Relaxed structures: Pm-3m YZn(111) on Fddd TiGe2(010)

1 cell of YZn(111) on 1 of TiGe2(010), with [1-10] along [100]; the film is strained by +0.4% and −0.2% in the plane and +0.1% along its normal. The learned potential PET-MAD placed the film on the substrate, for up to three pairs of terminations. DFT then relaxed up to 6 Å on each side of the interface, with the rest of the substrate held and the rest of the film rigid, and the same atoms of each slab alone.

The strained slab of Pm-3m YZn(111) alone (6 Y and 6 Zn atoms), relaxed in r2SCAN+rVV10:
12
Lattice="5.0156 0 0 2.5078 4.3698 0 0 0 24" pbc="T T F"
Y 1.466 0.841 6.592
Zn 3.97 2.296 7.494
Y 6.477 3.755 8.575
Zn 1.458 0.842 9.58
Y 3.963 2.299 10.618
Zn 6.473 3.759 11.607
Y 1.46 0.847 12.643
Zn 3.969 2.307 13.664
Y 6.474 3.759 14.654
Zn 1.458 0.847 15.83
Y 3.968 2.307 16.746
Zn 6.475 3.776 17.402

The interface (12 Ge, 6 Ti, 6 Y and 6 Zn atoms), relaxed in r2SCAN+rVV10:
30
Lattice="5.0156 0 0 2.5078 4.3698 0 0 0 38.4" pbc="T T F"
Ge 3.773 2.191 7.445
Ti 0.006 0.001 8.159
Ge 1.263 2.184 8.656
Ge 5.019 4.365 9.267
Ti 3.761 2.184 10.214
Ge 0.002 0 10.887
Ge 6.267 2.185 11.528
Ti 2.507 0.002 12.252
Ge 3.762 2.185 12.985
Ge 0 0 13.715
Ti 1.255 2.183 14.467
Ge 5.017 4.369 15.089
Ge 3.761 2.186 15.893
Ti 7.519 4.367 16.575
Ge 1.253 2.179 17.275
Ge 5.023 4.364 18.096
Ti 3.775 2.175 18.692
Ge 7.507 4.357 19.53
Zn 1.31 2.178 19.867
Y 4.958 4.306 21.147
Zn 4.913 1.427 21.826
Y 2.428 2.857 22.911
Zn 4.94 4.302 24.127
Y 4.933 1.399 24.895
Zn 2.424 2.872 26.027
Y 4.93 4.328 27.032
Zn 4.933 1.418 28.076
Y 2.426 2.873 29.102
Zn 4.93 4.331 30.153
Y 4.928 1.418 31.031

The strained slab of Pm-3m YZn(111) alone (6 Y and 6 Zn atoms), relaxed in r2SCAN+rVV10:
12
Lattice="5.0156 0 0 2.5078 4.3698 0 0 0 24" pbc="T T F"
Zn 2.408 2.82 6.589
Y 4.92 4.29 7.304
Zn 4.918 1.38 8.122
Y 2.411 2.836 9.363
Zn 4.92 4.294 10.355
Y 4.913 1.379 11.372
Zn 2.41 2.841 12.393
Y 4.916 4.296 13.398
Zn 4.92 1.386 14.442
Y 2.412 2.841 15.468
Zn 4.916 4.3 16.518
Y 4.914 1.386 17.397
